Relaxed structures from a DFT study of the fcc Cu(001) / fcc Ir(001) junction

They can include metastable forms and reference structures, such as a clean host or a free molecule. Learned potentials proposed many of the starting structures, and made any amorphous part.

One of the parted halves (Ir45), relaxed in r2SCAN with the first 18 atoms held:
45
Lattice="8.076 0 0 0 8.076 0 0 0 34" pbc="T T F"
Ir 0.249 2.169 24.894
Ir 2.941 2.169 24.894
Ir 5.633 2.169 24.894
Ir 0.249 4.861 24.894
Ir 2.941 4.861 24.894
Ir 5.633 4.861 24.894
Ir 0.249 7.553 24.894
Ir 2.941 7.553 24.894
Ir 5.633 7.553 24.894
Ir 1.595 0.823 26.832
Ir 4.287 0.823 26.832
Ir 6.979 0.823 26.832
Ir 1.595 3.515 26.832
Ir 4.287 3.515 26.832
Ir 6.979 3.515 26.832
Ir 1.595 6.207 26.832
Ir 4.287 6.207 26.832
Ir 6.979 6.207 26.832
Ir 1.593 0.823 19.164
Ir 4.285 0.823 19.164
Ir 6.977 0.824 19.164
Ir 1.593 3.516 19.165
Ir 4.285 3.516 19.163
Ir 6.977 3.516 19.164
Ir 1.594 6.208 19.166
Ir 4.284 6.208 19.165
Ir 6.977 6.208 19.164
Ir 0.247 2.17 20.992
Ir 2.939 2.17 20.992
Ir 5.631 2.17 20.992
Ir 0.247 4.862 20.993
Ir 2.939 4.861 20.993
Ir 5.631 4.862 20.992
Ir 0.247 7.554 20.993
Ir 2.94 7.554 20.994
Ir 5.632 7.553 20.993
Ir 1.594 0.823 22.961
Ir 4.286 0.823 22.96
Ir 6.978 0.824 22.96
Ir 1.594 3.515 22.961
Ir 4.286 3.515 22.96
Ir 6.978 3.515 22.96
Ir 1.594 6.207 22.96
Ir 4.286 6.207 22.96
Ir 6.978 6.207 22.96
